Relaxed surfaces of MgHfO3 (R-3)

Miller indices refer to the conventional cell with roughly a = 5.3 Å, c = 14.2 Å. A slab's termination, or an adsorbate's site, needn't be the most stable one. Unless it was free, the lattice is the bulk crystal's, which may come from another functional.

A (0001) slab (6 Hf, 6 Mg and 18 O atoms), relaxed in r2SCAN+rVV10:
30
Lattice="5.2875 0 0 -2.6438 4.5791 0 0 0 28.4225" pbc="T T F"
Mg 0 0 8.057
O 3.427 0.082 8.369
O 1.001 1.57 8.369
O 3.503 2.927 8.369
Hf 0 3.053 9.25
Hf 2.644 1.526 9.712
O -0.836 1.666 10.666
O 1.619 3.022 10.666
O -0.783 4.47 10.666
Mg 0 0 11.593
Mg 0 3.053 12.187
O 3.706 0.01 13.064
O 0.8 1.365 13.064
O 3.426 3.204 13.064
Hf 2.644 1.526 13.858
Hf 0 0 14.565
O 1.844 0.162 15.358
O 4.225 1.516 15.358
O 1.862 2.901 15.358
Mg 0 3.053 16.236
Mg 2.644 1.526 16.83
O 0.783 1.635 17.757
O -1.619 3.083 17.757
O 0.836 4.44 17.757
Hf 0 0 18.711
Hf 0 3.053 19.172
O -0.783 1.444 20.054
O 1.784 3.179 20.054
O -1.001 4.535 20.054
Mg 2.644 1.526 20.365

A (10-14) slab (8 Hf, 8 Mg and 24 O atoms), relaxed in r2SCAN+rVV10:
40
Lattice="5.2875 0 0 0 7.6915 0 0 0 26.091" pbc="T T F"
O 1.615 5.998 7.546
O 4.553 7.161 8.337
O 0.736 3.185 8.386
Hf 0.189 5.096 8.582
Mg 0.131 1.248 8.79
Hf 2.762 6.665 8.966
Mg 2.537 2.948 9.253
O 3.532 4.706 9.263
O 1.98 0.856 9.389
O 1.096 5.702 10.226
O 4.222 1.962 10.265
O 3.433 6.845 11.098
O 1.866 3.016 11.167
Hf 2.663 0.969 11.426
Mg 2.652 4.923 11.463
Hf 0.005 2.635 11.85
Mg 0.015 6.434 11.853
O 0.814 0.634 12.149
O 4.519 4.456 12.222
O 3.721 1.68 12.997
O 1.567 5.59 13.094
O 0.769 2.813 13.869
O 4.474 6.636 13.942
Mg 5.272 0.836 14.238
Hf 5.283 4.635 14.241
Mg 2.636 2.347 14.628
Hf 2.624 6.301 14.665
O 3.421 4.253 14.924
O 1.855 0.425 14.993
O 1.065 5.307 15.826
O 4.192 1.568 15.865
O 3.307 6.414 16.702
O 1.756 2.563 16.828
Mg 2.751 4.322 16.838
Hf 2.526 0.605 17.125
Mg 5.156 6.022 17.301
Hf 5.098 2.174 17.509
O 4.552 4.085 17.705
O 0.734 0.109 17.754
O 3.672 1.272 18.545

A (0001) slab (10 Hf, 10 Mg and 30 O atoms), relaxed in r2SCAN+rVV10 with the first 20 atoms held:
50
Lattice="5.2875 0 0 -2.6438 4.5791 0 0 0 37.7782" pbc="T T F"
Hf 0 0 14.536
O 1.835 0.164 15.365
O 4.228 1.507 15.365
O 1.869 2.908 15.365
Mg 0 3.053 16.245
Mg 2.644 1.526 16.856
O 0.775 1.671 17.735
O -1.584 3.072 17.735
O 0.809 4.415 17.735
Hf 0 0 18.564
Hf 0 3.053 19.214
O -0.775 1.382 20.043
O 1.835 3.217 20.043
O -1.06 4.559 20.043
Mg 2.644 1.526 20.922
Mg 0 0 21.534
O 3.419 0.145 22.413
O 1.06 1.546 22.413
O 3.453 2.888 22.413
Hf 0 3.053 23.242
Mg 0 0 8.048
O 3.427 0.083 8.36
O 1.002 1.57 8.36
O 3.502 2.927 8.36
Hf 0 3.053 9.24
Hf 2.644 1.526 9.706
O -0.834 1.666 10.656
O 1.618 3.024 10.656
O -0.784 4.469 10.656
Mg 0 0 11.578
Mg 0 3.053 12.177
O 3.701 0.015 13.055
O 0.806 1.366 13.055
O 3.424 3.198 13.055
Hf 2.644 1.526 13.874
Hf 2.644 1.526 23.904
O -0.806 1.686 24.723
O 1.586 3.038 24.723
O -0.78 4.434 24.723
Mg 0 0 25.601
Mg 0 3.053 26.2
O 3.669 0.029 27.122
O 0.834 1.387 27.122
O 3.428 3.163 27.122
Hf 2.644 1.526 28.072
Hf 0 0 28.539
O 1.785 0.126 29.418
O 4.286 1.483 29.418
O 1.86 2.97 29.418
Mg 0 3.053 29.73
